Relaxed surfaces of AlZnCu2Pt4 (P4/mmm)

Miller indices refer to the conventional cell with roughly a = 3.9 Å, c = 7.1 Å. A slab's termination, or an adsorbate's site, needn't be the most stable one. Unless it was free, the lattice is the bulk crystal's, which may come from another functional.

A (112) slab (5 Al, 10 Cu, 20 Pt and 5 Zn atoms), relaxed in r2SCAN:
40
Lattice="5.6208 0 0 0 8.9564 0 0 0 23.0137" pbc="T T F"
Cu 0 7.278 7.041
Zn 0 2.751 7.057
Cu 2.81 2.786 7.126
Pt 1.415 0.518 7.221
Pt 4.206 0.518 7.221
Pt 1.391 5.066 7.206
Pt 4.23 5.066 7.206
Al 2.81 7.25 7.164
Pt 1.404 3.167 9.331
Pt 4.217 3.167 9.331
Al 0 5.386 9.307
Cu 2.81 5.38 9.333
Pt 1.394 7.588 9.302
Pt 4.227 7.588 9.302
Cu 0 0.916 9.366
Zn 2.81 0.908 9.363
Pt 1.404 1.461 11.541
Pt 4.216 1.461 11.541
Cu 0 3.665 11.507
Al 2.81 3.665 11.507
Pt 1.404 5.87 11.473
Pt 4.216 5.87 11.473
Zn 0 8.144 11.507
Cu 2.81 8.144 11.507
Cu 0 6.415 13.647
Al 0 1.944 13.706
Cu 2.81 1.951 13.681
Pt 1.404 4.164 13.682
Pt 4.217 4.164 13.682
Zn 2.81 6.422 13.651
Pt 1.394 8.699 13.712
Pt 4.227 8.699 13.712
Al 2.81 0.08 15.849
Pt 1.391 2.264 15.808
Pt 4.23 2.264 15.808
Pt 1.415 6.813 15.792
Pt 4.206 6.813 15.792
Cu 2.81 4.545 15.888
Cu 0 0.052 15.973
Zn 0 4.58 15.956

A (113) slab (12 Al, 24 Cu, 48 Pt and 12 Zn atoms), relaxed in r2SCAN:
96
Lattice="5.6208 0 0 0 21.8823 0 0 0 24.9669" pbc="T T F"
Zn 0 2.709 7.215
Cu 2.81 2.752 7.27
Pt 1.388 4.81 7.72
Pt 4.233 4.81 7.72
Pt 1.407 15.51 7.749
Pt 4.213 15.51 7.749
Cu 0 6.95 7.867
Al 2.81 6.909 7.983
Cu 2.81 17.611 8.029
Al 0 17.561 8.165
Pt 1.416 8.956 8.549
Pt 4.205 8.956 8.549
Pt 1.401 19.687 8.556
Pt 4.22 19.687 8.556
Zn 0 11.108 8.753
Zn 2.81 21.854 8.764
Cu 2.81 11.106 8.86
Cu 0 21.859 8.859
Pt 1.408 2.132 9.3
Pt 4.213 2.132 9.3
Pt 1.394 13.216 9.388
Pt 4.227 13.216 9.388
Al 0 4.343 9.802
Cu 2.81 4.329 9.801
Al 2.81 15.381 9.83
Cu 0 15.368 9.869
Pt 1.394 6.542 10.126
Pt 4.227 6.542 10.126
Pt 1.416 17.545 10.356
Pt 4.205 17.545 10.356
Cu 0 8.787 10.7
Zn 2.81 8.776 10.701
Zn 0 19.775 10.737
Cu 2.81 19.774 10.744
Pt 1.404 11.029 11.123
Pt 4.217 11.029 11.123
Pt 1.41 0.094 11.182
Pt 4.211 0.094 11.182
Cu 0 2.268 11.547
Al 2.81 2.263 11.579
Al 0 13.189 11.599
Cu 2.81 13.19 11.611
Pt 1.405 4.438 11.984
Pt 4.216 4.438 11.984
Pt 1.406 15.363 12.047
Pt 4.215 15.363 12.047
Zn 0 6.686 12.369
Cu 2.81 6.69 12.373
Cu 0 17.584 12.594
Zn 2.81 17.588 12.598
Pt 1.404 8.911 12.92
Pt 4.217 8.911 12.92
Pt 1.406 19.835 12.983
Pt 4.215 19.835 12.983
Al 0 0.128 13.388
Cu 2.81 0.123 13.42
Cu 0 11.084 13.356
Al 2.81 11.084 13.368
Pt 1.401 2.297 13.785
Pt 4.22 2.297 13.785
Pt 1.406 13.245 13.844
Pt 4.214 13.245 13.844
Cu 0 4.5 14.223
Zn 2.81 4.499 14.23
Zn 0 15.498 14.266
Cu 2.81 15.487 14.267
Pt 1.394 6.729 14.611
Pt 4.227 6.729 14.611
Pt 1.416 17.731 14.841
Pt 4.204 17.731 14.841
Al 0 8.893 15.137
Cu 2.81 8.905 15.098
Cu 0 19.945 15.165
Al 2.81 19.931 15.165
Pt 1.416 11.058 15.579
Pt 4.204 11.058 15.579
Pt 1.402 0.259 15.666
Pt 4.219 0.259 15.666
Cu 2.81 2.415 16.108
Cu 0 13.168 16.107
Zn 0 2.42 16.203
Zn 2.81 13.166 16.214
Pt 1.409 4.587 16.411
Pt 4.212 4.587 16.411
Pt 1.395 15.317 16.418
Pt 4.226 15.317 16.418
Al 2.81 6.712 16.802
Cu 0 6.662 16.938
Al 0 17.365 16.984
Cu 2.81 17.323 17.099
Pt 1.403 8.764 17.218
Pt 4.218 8.764 17.218
Pt 1.422 19.464 17.247
Pt 4.198 19.464 17.247
Cu 0 21.521 17.697
Zn 2.81 21.565 17.752

A (001) slab (4 Al, 8 Cu, 16 Pt and 4 Zn atoms), relaxed in r2SCAN:
32
Lattice="5.6208 0 0 0 5.6208 0 0 0 28.1663" pbc="T T F"
Zn 0 0 7.307
Cu 2.81 0 7.379
Pt 1.387 1.443 8.915
Pt 4.233 1.443 8.915
Pt 1.387 4.178 8.915
Pt 4.233 4.178 8.915
Al 0 0 10.567
Cu 2.81 0 10.568
Cu 0 2.81 10.622
Al 2.81 2.81 10.612
Pt 1.405 1.394 12.305
Pt 4.215 1.394 12.305
Pt 1.405 4.227 12.305
Pt 4.215 4.227 12.305
Zn 0 0 14.095
Cu 2.81 0 14.097
Cu 0 2.81 14.069
Zn 2.81 2.81 14.071
Pt 1.405 1.416 15.861
Pt 4.216 1.416 15.861
Pt 1.405 4.205 15.861
Pt 4.216 4.205 15.861
Cu 2.81 0 17.544
Al 0 0 17.554
Cu 0 2.81 17.598
Al 2.81 2.81 17.6
Pt 1.423 1.367 19.252
Pt 4.198 1.367 19.252
Pt 1.423 4.254 19.252
Pt 4.198 4.254 19.252
Cu 0 2.81 20.787
Zn 2.81 2.81 20.86

A (111) slab (8 Al, 16 Cu, 32 Pt and 8 Zn atoms), relaxed in r2SCAN:
64
Lattice="5.6208 0 0 0 15.0363 0 0 0 24.6466" pbc="T T F"
Zn 0 3.133 7.243
Cu 2.81 3.16 7.279
Pt 1.407 1.086 7.856
Pt 4.214 1.086 7.856
Pt 1.392 8.452 7.866
Pt 4.229 8.452 7.866
Cu 2.81 6.406 8.345
Cu 0 14.013 8.254
Al 2.81 14.046 8.381
Al 0 6.479 8.524
Pt 1.392 4.4 9.007
Pt 4.228 4.4 9.007
Pt 1.401 12.069 9.137
Pt 4.219 12.069 9.137
Zn 0 9.877 9.496
Cu 2.81 9.852 9.548
Cu 0 2.195 9.781
Zn 2.81 2.183 9.783
Pt 1.408 7.644 10.436
Pt 4.213 7.644 10.436
Pt 1.394 14.95 10.357
Pt 4.227 14.95 10.357
Al 2.81 5.482 10.928
Cu 0 5.471 10.959
Al 0 12.9 11.109
Cu 2.81 12.898 11.15
Pt 1.408 10.711 11.627
Pt 4.213 10.711 11.627
Pt 1.401 3.393 11.7
Pt 4.219 3.393 11.7
Zn 0 1.181 12.208
Cu 2.81 1.169 12.211
Cu 0 8.615 12.436
Zn 2.81 8.603 12.438
Pt 1.409 6.39 12.946
Pt 4.212 6.39 12.946
Pt 1.403 14.109 13.02
Pt 4.218 14.109 13.02
Cu 0 11.922 13.497
Al 2.81 11.92 13.538
Al 0 4.301 13.718
Cu 2.81 4.312 13.687
Pt 1.402 2.139 14.21
Pt 4.218 2.139 14.21
Pt 1.416 9.87 14.29
Pt 4.204 9.87 14.29
Zn 0 7.601 14.864
Cu 2.81 7.589 14.866
Cu 0 14.968 15.099
Zn 2.81 14.943 15.151
Pt 1.409 12.751 15.509
Pt 4.212 12.751 15.509
Pt 1.418 5.384 15.639
Pt 4.203 5.384 15.639
Al 2.81 3.304 16.123
Cu 0 3.377 16.301
Al 0 10.774 16.266
Cu 2.81 10.806 16.392
Pt 1.418 1.332 16.781
Pt 4.202 1.332 16.781
Pt 1.404 8.698 16.791
Pt 4.217 8.698 16.791
Cu 0 6.623 17.367
Zn 2.81 6.651 17.404
